Relaxed structures from a DFT study of these cases:
- MoO2Cl2 adsorbed on a full inhibitor layer of benzotriazole (bound by benzotriazole → C6H4N3* + ½ H2; 5.0 per nm²) on bare TiN(100)
- the reaction MoO2Cl2 → MoO2Cl* + Cl* at a full inhibitor layer of benzotriazole (bound by benzotriazole → C6H4N3* + ½ H2; 5.0 per nm²) on bare TiN(100)
- MoO2Cl2 adsorbed on a full inhibitor layer of benzotriazole (bound by benzotriazole → C6H4N3* + ½ H2; 5.0 per nm²), less one molecule per cell, on bare TiN(100)
- the reaction MoO2Cl2 → MoO2Cl2* (between the inhibitors) at a full inhibitor layer of benzotriazole (bound by benzotriazole → C6H4N3* + ½ H2; 5.0 per nm²), less one molecule per cell, on bare TiN(100)
- the reaction [C6H4N3]* + MoO2Cl2 → Cl* + [C6H4N3]MoO2Cl* at a full inhibitor layer of benzotriazole (bound by benzotriazole → C6H4N3* + ½ H2; 5.0 per nm²), less one molecule per cell, on bare TiN(100)

They can include metastable forms and reference structures, such as a clean host or a free molecule. Learned potentials proposed many of the starting structures, and made any amorphous part.

A slab (C54Cl2H36MoN107O2Ti80), relaxed in r2SCAN+rVV10 with the first 80 atoms held:
282
Lattice="13.3585 0 0 0 13.3585 0 0 0 30" pbc="T T F"
N 0 0 6
N 6.679 0 6
Ti 4.676 0.668 6
Ti 11.355 0.668 6
N 2.672 1.336 6
N 9.351 1.336 6
Ti 0.668 2.004 6
Ti 7.347 2.004 6
N 5.343 2.672 6
N 12.023 2.672 6
Ti 3.34 3.34 6
Ti 10.019 3.34 6
N 1.336 4.008 6
N 8.015 4.008 6
Ti 6.011 4.676 6
Ti 12.691 4.676 6
N 4.008 5.343 6
N 10.687 5.343 6
Ti 2.004 6.011 6
Ti 8.683 6.011 6
N 0 6.679 6
N 6.679 6.679 6
Ti 4.676 7.347 6
Ti 11.355 7.347 6
N 2.672 8.015 6
N 9.351 8.015 6
Ti 0.668 8.683 6
Ti 7.347 8.683 6
N 5.343 9.351 6
N 12.023 9.351 6
Ti 3.34 10.019 6
Ti 10.019 10.019 6
N 1.336 10.687 6
N 8.015 10.687 6
Ti 6.011 11.355 6
Ti 12.691 11.355 6
N 4.008 12.023 6
N 10.687 12.023 6
Ti 2.004 12.691 6
Ti 8.683 12.691 6
Ti 0 0 8.112
Ti 6.679 0 8.112
N 4.676 0.668 8.112
N 11.355 0.668 8.112
Ti 2.672 1.336 8.112
Ti 9.351 1.336 8.112
N 0.668 2.004 8.112
N 7.347 2.004 8.112
Ti 5.343 2.672 8.112
Ti 12.023 2.672 8.112
N 3.34 3.34 8.112
N 10.019 3.34 8.112
Ti 1.336 4.008 8.112
Ti 8.015 4.008 8.112
N 6.011 4.676 8.112
N 12.691 4.676 8.112
Ti 4.008 5.343 8.112
Ti 10.687 5.343 8.112
N 2.004 6.011 8.112
N 8.683 6.011 8.112
Ti 0 6.679 8.112
Ti 6.679 6.679 8.112
N 4.676 7.347 8.112
N 11.355 7.347 8.112
Ti 2.672 8.015 8.112
Ti 9.351 8.015 8.112
N 0.668 8.683 8.112
N 7.347 8.683 8.112
Ti 5.343 9.351 8.112
Ti 12.023 9.351 8.112
N 3.34 10.019 8.112
N 10.019 10.019 8.112
Ti 1.336 10.687 8.112
Ti 8.015 10.687 8.112
N 6.011 11.355 8.112
N 12.691 11.355 8.112
Ti 4.008 12.023 8.112
Ti 10.687 12.023 8.112
N 2.004 12.691 8.112
N 8.683 12.691 8.112
N 6.686 0.011 10.242
Ti 4.676 0.665 10.231
N 2.675 1.329 10.242
Ti 0.662 1.961 10.247
Ti 7.356 2.025 10.226
Ti 3.343 3.346 10.239
Ti 6.012 4.695 10.24
Ti 12.704 4.657 10.227
Ti 2.003 6.008 10.241
Ti 8.668 6.006 10.241
Ti 11.357 7.33 10.222
Ti 4.67 7.364 10.226
N 2.659 8.02 10.243
N 9.343 8.009 10.229
Ti 0.643 8.674 10.238
Ti 7.33 8.674 10.218
Ti 3.334 10.038 10.232
Ti 10.035 10.015 10.214
N 8.014 10.687 10.208
Ti 6.005 11.366 10.201
Ti 1.979 12.676 10.247
Ti 8.705 12.709 10.217
Ti 11.374 0.655 10.263
N 9.369 1.345 10.267
N 5.344 2.677 10.253
N 12.024 2.661 10.275
Ti 10.021 3.336 10.261
N 1.345 3.991 10.254
N 8.018 4.019 10.272
N 10.682 5.333 10.253
N 4.007 5.351 10.257
N 0.003 6.664 10.258
N 6.672 6.691 10.274
N 12.022 9.35 10.275
N 5.335 9.364 10.253
N 1.323 10.679 10.271
Ti 12.688 11.368 10.267
N 4.002 12.034 10.269
N 10.692 12.019 10.282
N 13.35 13.341 10.259
N 7.358 2.023 12.199
N 12.718 4.64 12.215
N 6.004 4.709 12.228
N 11.362 7.329 12.208
N 3.332 10.048 12.215
N 10.021 10.005 12.198
N 6.05 11.385 12.243
N 8.701 12.691 12.191
Ti 2.649 1.316 12.331
N 0.672 1.939 12.264
N 4.642 7.425 12.254
Ti 2.644 7.998 12.336
Ti 9.33 8.016 12.318
N 0.605 8.643 12.282
Ti 7.972 10.665 12.278
N 1.986 12.639 12.317
Ti 6.725 0.006 12.352
N 4.712 0.667 12.355
N 11.342 0.659 12.395
Ti 9.363 1.386 12.419
Ti 5.348 2.657 12.362
Ti 12.085 2.684 12.38
N 3.365 3.348 12.372
N 10.021 3.346 12.425
Ti 1.396 4.013 12.361
Ti 7.978 4.06 12.431
Ti 10.675 5.344 12.357
Ti 4.03 5.366 12.376
N 2.008 6.01 12.411
N 8.667 6.021 12.408
Ti 0 6.624 12.401
Ti 6.662 6.75 12.44
N 7.326 8.698 12.374
Ti 12.004 9.288 12.426
Ti 5.297 9.4 12.394
Ti 1.349 10.681 12.395
N 12.667 11.324 12.409
Ti 10.623 11.971 12.433
Ti 4.064 12.063 12.442
Ti 13.305 13.315 12.749
N 8.494 10.946 14.225
N 7.508 0.325 14.32
N 11.441 5.638 14.325
N 4.699 5.889 14.344
N 9.978 8.296 14.262
N 2.332 8.716 14.307
N 8.636 1.095 14.376
N 6.089 2.987 14.353
N 0.917 3.574 14.412
N 1.719 9.925 14.423
N 4.911 10.201 14.399
N 13.032 3.063 14.503
N 7.168 3.806 14.464
N 12.704 6.121 14.461
N 5.85 6.598 14.518
N 11.216 8.757 14.544
N 9.718 11.449 14.506
N 4.57 11.529 14.471
O 13.264 13.323 14.536
Cl 2.643 1.032 14.637
N 7.792 10.572 15.25
N 9.3 7.873 15.282
H 3.6 3.604 15.439
N 10.908 5.229 15.434
N 4.032 5.698 15.432
N 2.69 8.196 15.435
N 5.607 2.596 15.498
N 7.09 13.302 15.48
N 5.079 9.652 15.551
C 8.898 1.248 15.701
N 12.703 2.741 15.744
C 1.462 3.513 15.657
C 7.325 4.008 15.803
C 12.991 5.979 15.786
C 1.69 10.168 15.757
C 4.603 11.831 15.807
H 10.484 2.71 15.875
C 5.887 6.865 15.859
C 11.327 8.59 15.898
C 9.802 11.341 15.86
H 0.455 11.881 16.019
H 4.456 0.625 16.071
C 2.776 3.556 16.118
H 8.836 5.531 16.065
H 1.725 6.479 16.083
Mo 0.63 0.774 16.179
H 7.504 8.23 16.246
C 8.568 10.822 16.324
C 7.934 0.482 16.394
C 9.801 2.05 16.385
C 6.361 3.202 16.449
C 11.832 5.448 16.399
C 4.755 6.246 16.431
C 10.098 8.063 16.356
C 2.301 9.065 16.396
H 11.81 11.853 16.403
C 0.447 3.053 16.525
C 8.145 4.86 16.548
C 0.793 6.184 16.544
H 13.342 9.057 16.488
C 4.892 10.625 16.478
C 1.079 11.153 16.522
C 4.515 13.019 16.543
C 6.712 7.645 16.676
C 12.366 8.761 16.811
C 10.839 11.554 16.755
O 1.872 0.392 17.219
C 2.976 3.393 17.47
C 9.85 7.804 17.708
C 8.303 10.633 17.681
C 7.929 0.397 17.789
Cl 12.381 0.439 17.843
C 9.762 1.983 17.761
C 6.291 3.115 17.845
H 3.987 3.43 17.843
C 11.752 5.222 17.776
C 4.485 6.272 17.804
C 2.356 8.956 17.786
C 0.645 2.953 17.922
C 8.017 4.807 17.918
C 0.691 5.979 17.901
C 4.953 10.548 17.876
C 1.146 11.052 17.894
C 4.591 12.932 17.914
H 8.891 7.426 18.021
C 6.448 7.655 18.026
H 7.33 10.3 18.007
C 12.115 8.506 18.139
C 10.584 11.328 18.09
H 10.84 4.843 18.217
H 3.622 5.757 18.203
H 5.632 2.404 18.324
H 10.449 2.596 18.331
H 2.846 8.113 18.251
H 7.2 13.144 18.302
C 1.925 3.173 18.371
H 5.108 9.597 18.362
H 4.494 0.483 18.495
C 8.87 1.144 18.456
H 8.626 5.461 18.529
C 12.865 5.529 18.519
H 1.56 6.146 18.525
C 1.79 9.972 18.52
H 0.671 11.815 18.497
H 13.189 2.704 18.579
C 7.124 3.932 18.565
C 5.365 6.96 18.601
C 10.863 8.057 18.593
C 9.325 10.905 18.555
C 4.786 11.712 18.585
H 7.083 8.244 18.679
H 11.384 11.474 18.804
H 12.919 8.635 18.851
H 2.135 3.099 19.432
H 8.907 1.121 19.539
H 7.105 3.902 19.649
H 12.852 5.391 19.595
H 1.824 9.938 19.603
H 9.178 10.769 19.621
H 5.217 6.996 19.675
H 10.715 7.876 19.652
H 4.812 11.695 19.669

A slab (C48Cl2H32MoN104O2Ti80), relaxed in r2SCAN+rVV10 with the first 80 atoms held:
269
Lattice="13.3585 0 0 0 13.3585 0 0 0 30" pbc="T T F"
N 0 0 6
N 6.679 0 6
Ti 4.676 0.668 6
Ti 11.355 0.668 6
N 2.672 1.336 6
N 9.351 1.336 6
Ti 0.668 2.004 6
Ti 7.347 2.004 6
N 5.343 2.672 6
N 12.023 2.672 6
Ti 3.34 3.34 6
Ti 10.019 3.34 6
N 1.336 4.008 6
N 8.015 4.008 6
Ti 6.011 4.676 6
Ti 12.691 4.676 6
N 4.008 5.343 6
N 10.687 5.343 6
Ti 2.004 6.011 6
Ti 8.683 6.011 6
N 0 6.679 6
N 6.679 6.679 6
Ti 4.676 7.347 6
Ti 11.355 7.347 6
N 2.672 8.015 6
N 9.351 8.015 6
Ti 0.668 8.683 6
Ti 7.347 8.683 6
N 5.343 9.351 6
N 12.023 9.351 6
Ti 3.34 10.019 6
Ti 10.019 10.019 6
N 1.336 10.687 6
N 8.015 10.687 6
Ti 6.011 11.355 6
Ti 12.691 11.355 6
N 4.008 12.023 6
N 10.687 12.023 6
Ti 2.004 12.691 6
Ti 8.683 12.691 6
Ti 0 0 8.112
Ti 6.679 0 8.112
N 4.676 0.668 8.112
N 11.355 0.668 8.112
Ti 2.672 1.336 8.112
Ti 9.351 1.336 8.112
N 0.668 2.004 8.112
N 7.347 2.004 8.112
Ti 5.343 2.672 8.112
Ti 12.023 2.672 8.112
N 3.34 3.34 8.112
N 10.019 3.34 8.112
Ti 1.336 4.008 8.112
Ti 8.015 4.008 8.112
N 6.011 4.676 8.112
N 12.691 4.676 8.112
Ti 4.008 5.343 8.112
Ti 10.687 5.343 8.112
N 2.004 6.011 8.112
N 8.683 6.011 8.112
Ti 0 6.679 8.112
Ti 6.679 6.679 8.112
N 4.676 7.347 8.112
N 11.355 7.347 8.112
Ti 2.672 8.015 8.112
Ti 9.351 8.015 8.112
N 0.668 8.683 8.112
N 7.347 8.683 8.112
Ti 5.343 9.351 8.112
Ti 12.023 9.351 8.112
N 3.34 10.019 8.112
N 10.019 10.019 8.112
Ti 1.336 10.687 8.112
Ti 8.015 10.687 8.112
N 6.011 11.355 8.112
N 12.691 11.355 8.112
Ti 4.008 12.023 8.112
Ti 10.687 12.023 8.112
N 2.004 12.691 8.112
N 8.683 12.691 8.112
N 6.684 0.005 10.234
Ti 4.69 0.66 10.219
Ti 11.328 0.673 10.241
N 2.677 1.338 10.245
Ti 0.66 2.022 10.211
Ti 7.359 2.022 10.231
Ti 3.347 3.357 10.245
Ti 6.012 4.689 10.242
Ti 12.69 4.668 10.235
Ti 1.996 5.979 10.243
Ti 4.693 7.348 10.231
Ti 11.349 7.335 10.227
N 2.666 8.008 10.242
Ti 0.644 8.669 10.216
N 12.02 9.344 10.22
Ti 3.363 10.031 10.21
Ti 10.021 10.011 10.223
N 1.332 10.683 10.234
Ti 12.662 11.349 10.213
Ti 6.011 11.353 10.225
Ti 2.023 12.684 10.227
Ti 8.69 12.694 10.225
N 13.354 13.356 10.24
N 9.35 1.342 10.278
N 5.342 2.675 10.251
N 12.012 2.665 10.253
Ti 10.012 3.338 10.256
N 1.341 4 10.27
N 8.018 4.018 10.278
N 10.678 5.336 10.268
N 4.005 5.35 10.271
Ti 8.675 6.011 10.263
N 0.002 6.669 10.254
N 6.685 6.69 10.269
N 9.346 8.01 10.286
Ti 7.346 8.685 10.26
N 5.35 9.356 10.262
N 8.015 10.683 10.256
N 4.013 12.026 10.25
N 10.684 12.024 10.252
Ti 2.682 1.326 12.239
N 0.697 1.938 12.227
N 7.346 2.015 12.212
N 12.708 4.64 12.214
N 5.998 4.701 12.22
N 11.36 7.338 12.217
Ti 2.647 8.007 12.224
N 3.286 10.003 12.249
N 10.027 10.007 12.21
Ti 1.336 10.685 12.22
N 8.69 12.696 12.205
Ti 0.001 13.34 12.228
N 4.637 7.414 12.256
Ti 12.053 9.366 12.323
N 6.047 11.371 12.284
Ti 6.672 13.348 12.335
N 4.678 0.665 12.377
N 11.35 0.657 12.399
Ti 5.336 2.657 12.365
Ti 12.015 2.656 12.356
N 3.34 3.333 12.407
N 10.01 3.334 12.43
Ti 1.34 3.987 12.411
Ti 7.99 4.018 12.444
Ti 10.682 5.335 12.389
Ti 4.014 5.35 12.403
N 2.001 6.006 12.413
N 8.684 6.019 12.442
Ti 6.688 6.722 12.405
Ti 13.355 6.668 12.387
Ti 9.403 8.031 12.412
N 0.67 8.68 12.367
N 7.349 8.702 12.432
Ti 5.312 9.39 12.391
Ti 8.02 10.681 12.379
N 12.691 11.357 12.366
Ti 4 12.046 12.383
Ti 10.682 12.024 12.39
N 1.997 12.686 12.389
Ti 9.321 1.331 12.457
N 7.291 0.287 14.295
N 12.814 2.824 14.326
N 6.008 3.009 14.339
N 11.618 9.107 14.31
N 0.669 3.414 14.448
N 7.17 3.709 14.443
N 11.5 5.624 14.359
N 4.752 5.861 14.412
N 12.703 6.261 14.38
N 5.952 6.5 14.382
N 4.795 10.138 14.415
N 8.773 11.056 14.364
N 4.269 11.396 14.378
N 10.002 11.644 14.382
N 8.473 0.933 14.488
N 10.443 8.473 14.561
H 0.813 10.225 15.071
N 12.447 2.141 15.373
N 6.651 13.344 15.383
N 5.403 2.81 15.475
N 11.177 5.102 15.503
C 12.275 9.227 15.483
N 8.31 10.782 15.547
N 4.195 5.893 15.594
C 13.166 6.131 15.647
C 6.16 6.975 15.632
H 8.047 8.052 15.588
N 4.818 9.634 15.61
H 3.287 0.431 15.676
C 1.102 3.083 15.698
H 1.762 7.085 15.728
C 3.974 11.718 15.659
C 10.345 11.734 15.689
C 8.573 1.057 15.841
C 7.289 4.001 15.766
N 10.312 8.186 15.826
C 0.162 9.77 15.814
H 12.324 12.633 15.778
H 3.032 4.04 15.998
H 9.065 5.226 15.997
C 7.197 7.732 16.17
C 3.489 12.891 16.248
H 10.402 2.141 16.264
C 0.084 2.292 16.284
C 0.985 6.554 16.264
C 11.492 12.21 16.329
C 7.419 0.444 16.396
C 2.253 3.418 16.417
C 6.178 3.409 16.415
C 12.183 5.404 16.361
C 5.05 6.57 16.405
C 4.324 10.592 16.441
C 9.265 11.189 16.424
C 8.224 4.751 16.481
C 11.436 8.646 16.455
C 9.526 1.655 16.672
C 0.531 9.723 17.141
H 1.487 10.134 17.443
C 7.101 8.043 17.505
C 0.158 1.851 17.611
C 1.124 6.244 17.598
C 3.364 12.882 17.622
C 2.313 2.974 17.721
C 12.34 5.097 17.717
C 11.519 12.109 17.702
C 7.198 0.382 17.776
C 6.019 3.486 17.803
C 8.032 4.847 17.841
C 4.971 6.884 17.767
C 11.821 8.606 17.799
C 4.182 10.597 17.833
C 9.291 11.139 17.822
H 12.705 1.286 18.05
C 9.29 1.591 18.028
H 7.9 8.614 17.963
H 3.017 0.419 18.119
H 2.021 6.546 18.121
C 13.049 9.149 18.118
H 11.583 4.533 18.249
H 12.408 12.424 18.236
H 6.308 13.265 18.17
C 1.281 2.215 18.317
H 5.21 2.971 18.302
H 3.168 3.24 18.327
C 0.141 5.531 18.319
C 6.011 7.618 18.297
H 8.728 5.439 18.425
H 4.148 6.539 18.378
H 4.457 9.729 18.417
H 8.44 10.771 18.38
C 10.431 11.594 18.442
C 3.697 11.754 18.404
C 6.957 4.211 18.499
H 11.181 8.16 18.549
C 8.15 0.962 18.579
H 10.003 2.053 18.704
H 0.029 9.129 19.147
H 1.386 1.919 19.355
H 0.327 5.312 19.363
H 6.001 7.866 19.353
H 10.504 11.565 19.522
H 3.579 11.813 19.48
H 6.877 4.298 19.576
H 8.025 0.955 19.655
O 2.924 5.388 20.208
O 4.195 2.979 20.611
Mo 3.761 4.444 21.33
Cl 5.608 5.552 22.028
Cl 2.435 4.047 23.118

A slab (C48Cl2H32MoN104O2Ti80), relaxed in r2SCAN+rVV10 with the first 80 atoms held:
269
Lattice="13.3585 0 0 0 13.3585 0 0 0 30" pbc="T T F"
N 0 0 6
N 6.679 0 6
Ti 4.676 0.668 6
Ti 11.355 0.668 6
N 2.672 1.336 6
N 9.351 1.336 6
Ti 0.668 2.004 6
Ti 7.347 2.004 6
N 5.343 2.672 6
N 12.023 2.672 6
Ti 3.34 3.34 6
Ti 10.019 3.34 6
N 1.336 4.008 6
N 8.015 4.008 6
Ti 6.011 4.676 6
Ti 12.691 4.676 6
N 4.008 5.343 6
N 10.687 5.343 6
Ti 2.004 6.011 6
Ti 8.683 6.011 6
N 0 6.679 6
N 6.679 6.679 6
Ti 4.676 7.347 6
Ti 11.355 7.347 6
N 2.672 8.015 6
N 9.351 8.015 6
Ti 0.668 8.683 6
Ti 7.347 8.683 6
N 5.343 9.351 6
N 12.023 9.351 6
Ti 3.34 10.019 6
Ti 10.019 10.019 6
N 1.336 10.687 6
N 8.015 10.687 6
Ti 6.011 11.355 6
Ti 12.691 11.355 6
N 4.008 12.023 6
N 10.687 12.023 6
Ti 2.004 12.691 6
Ti 8.683 12.691 6
Ti 0 0 8.112
Ti 6.679 0 8.112
N 4.676 0.668 8.112
N 11.355 0.668 8.112
Ti 2.672 1.336 8.112
Ti 9.351 1.336 8.112
N 0.668 2.004 8.112
N 7.347 2.004 8.112
Ti 5.343 2.672 8.112
Ti 12.023 2.672 8.112
N 3.34 3.34 8.112
N 10.019 3.34 8.112
Ti 1.336 4.008 8.112
Ti 8.015 4.008 8.112
N 6.011 4.676 8.112
N 12.691 4.676 8.112
Ti 4.008 5.343 8.112
Ti 10.687 5.343 8.112
N 2.004 6.011 8.112
N 8.683 6.011 8.112
Ti 0 6.679 8.112
Ti 6.679 6.679 8.112
N 4.676 7.347 8.112
N 11.355 7.347 8.112
Ti 2.672 8.015 8.112
Ti 9.351 8.015 8.112
N 0.668 8.683 8.112
N 7.347 8.683 8.112
Ti 5.343 9.351 8.112
Ti 12.023 9.351 8.112
N 3.34 10.019 8.112
N 10.019 10.019 8.112
Ti 1.336 10.687 8.112
Ti 8.015 10.687 8.112
N 6.011 11.355 8.112
N 12.691 11.355 8.112
Ti 4.008 12.023 8.112
Ti 10.687 12.023 8.112
N 2.004 12.691 8.112
N 8.683 12.691 8.112
N 6.684 0.005 10.233
Ti 4.69 0.661 10.219
Ti 11.328 0.673 10.241
N 2.677 1.339 10.245
Ti 0.66 2.023 10.212
Ti 7.359 2.022 10.232
Ti 3.347 3.357 10.246
Ti 6.012 4.689 10.244
Ti 12.69 4.669 10.236
Ti 1.996 5.979 10.243
Ti 4.693 7.348 10.232
Ti 11.349 7.335 10.229
N 2.666 8.008 10.242
Ti 0.644 8.669 10.217
N 12.02 9.344 10.222
Ti 3.364 10.031 10.21
Ti 10.021 10.011 10.224
N 1.331 10.683 10.234
Ti 12.661 11.349 10.215
Ti 6.011 11.353 10.224
N 4.013 12.027 10.249
Ti 2.023 12.684 10.227
Ti 8.691 12.694 10.226
N 13.354 13.356 10.241
N 9.35 1.343 10.278
N 5.342 2.675 10.252
N 12.012 2.665 10.253
Ti 10.013 3.338 10.256
N 1.341 4 10.271
N 8.018 4.018 10.278
N 4.005 5.35 10.271
N 10.678 5.336 10.268
Ti 8.675 6.011 10.263
N 0.002 6.669 10.254
N 6.685 6.69 10.269
N 9.346 8.01 10.285
Ti 7.346 8.684 10.26
N 5.35 9.355 10.263
N 8.015 10.683 10.257
N 10.684 12.024 10.252
Ti 2.682 1.326 12.24
N 0.697 1.938 12.228
N 7.346 2.016 12.212
N 12.708 4.641 12.215
N 5.998 4.701 12.221
N 11.361 7.337 12.217
Ti 2.646 8.007 12.223
N 3.285 10.003 12.247
N 10.027 10.007 12.209
Ti 1.337 10.687 12.22
N 8.69 12.697 12.205
Ti 0.001 13.34 12.228
N 4.636 7.414 12.256
Ti 12.054 9.365 12.324
N 6.047 11.371 12.283
Ti 6.671 13.348 12.334
N 4.679 0.666 12.378
N 11.351 0.657 12.399
Ti 5.337 2.657 12.367
Ti 12.015 2.656 12.356
N 3.341 3.333 12.409
N 10.011 3.333 12.43
Ti 1.341 3.988 12.412
Ti 7.991 4.02 12.442
Ti 4.014 5.347 12.402
Ti 10.683 5.335 12.388
N 2.002 6.006 12.414
N 8.685 6.019 12.442
Ti -0.001 6.668 12.386
Ti 6.687 6.723 12.404
Ti 9.4 8.029 12.41
N 0.671 8.681 12.369
N 7.349 8.702 12.433
Ti 5.312 9.39 12.39
Ti 8.019 10.68 12.379
N 12.692 11.357 12.368
Ti 4.001 12.047 12.38
Ti 10.682 12.024 12.39
N 1.998 12.686 12.388
Ti 9.322 1.332 12.455
N 7.289 0.291 14.294
N 12.813 2.828 14.326
N 6.011 3.012 14.345
N 11.606 9.097 14.311
N 7.173 3.714 14.441
N 11.505 5.624 14.36
N 4.747 5.856 14.414
N 12.708 6.26 14.389
N 5.942 6.502 14.382
N 4.787 10.136 14.414
N 8.768 11.057 14.362
N 4.27 11.397 14.371
N 10 11.641 14.383
N 8.47 0.94 14.485
N 0.67 3.411 14.455
N 10.428 8.467 14.55
H 0.796 10.208 15.1
N 6.645 -0.001 15.382
N 12.435 2.148 15.371
N 5.407 2.827 15.484
N 11.171 5.101 15.5
C 12.25 9.217 15.491
N 8.297 10.796 15.545
H 3.268 0.431 15.648
N 4.188 5.89 15.596
C 6.144 6.989 15.628
H 8.015 8.091 15.572
N 4.775 9.626 15.607
C 3.943 11.715 15.645
C 1.092 3.08 15.709
C 13.16 6.129 15.661
C 10.334 11.741 15.691
C 8.563 1.079 15.837
C 7.293 4.022 15.759
H 1.756 7.082 15.764
N 10.281 8.182 15.814
C 0.134 9.758 15.836
H 12.317 12.63 15.784
H 3.03 4.018 16.023
H 9.063 5.259 15.971
C 7.17 7.766 16.158
C 3.445 12.886 16.223
H 10.388 2.172 16.255
C 0.064 2.295 16.289
C 0.973 6.552 16.291
C 11.48 12.217 16.335
C 7.409 0.47 16.394
C 2.241 3.405 16.438
C 6.183 3.438 16.417
C 12.171 5.403 16.366
C 5.037 6.58 16.403
C 4.265 10.583 16.43
C 9.247 11.208 16.425
C 8.225 4.787 16.462
C 11.397 8.64 16.455
C 9.512 1.687 16.665
C 0.484 9.715 17.168
C 7.068 8.093 17.489
H 1.437 10.126 17.48
C 0.125 1.853 17.616
C 1.095 6.245 17.628
C 3.272 12.871 17.591
C 2.287 2.957 17.742
C 12.312 5.096 17.723
C 11.498 12.128 17.709
C 7.186 0.413 17.773
C 6.021 3.542 17.803
C 8.031 4.907 17.82
C 4.956 6.908 17.761
C 11.764 8.606 17.804
C 4.079 10.582 17.817
C 9.263 11.172 17.824
H 7.857 8.682 17.94
H 12.664 1.294 18.048
C 9.275 1.631 18.021
H 2.918 0.405 18.085
C 12.988 9.148 18.137
H 11.549 4.533 18.247
H 1.986 6.56 18.156
H 12.385 12.442 18.245
H 6.299 13.289 18.166
C 1.246 2.206 18.331
H 5.207 3.037 18.307
C 0.104 5.533 18.339
C 5.984 7.663 18.284
H 3.145 3.204 18.353
H 8.724 5.514 18.394
H 4.138 6.556 18.376
H 4.333 9.711 18.407
H 8.404 10.82 18.38
C 10.402 11.628 18.446
C 3.576 11.737 18.377
C 6.955 4.284 18.487
H 11.112 8.166 18.547
C 8.139 0.996 18.573
H 9.985 2.096 18.696
H 13.313 9.135 19.171
H 5.97 7.924 19.336
H 1.346 1.905 19.367
H 0.269 5.316 19.388
H 3.417 11.788 19.448
H 10.465 11.612 19.528
H 6.865 4.398 19.561
H 8.027 0.981 19.651
O 4.219 1.456 20.09
Cl 6.142 12.364 21.043
Mo 5.08 0.961 21.456
Cl 6.609 2.533 22.017
O 3.996 0.746 22.724
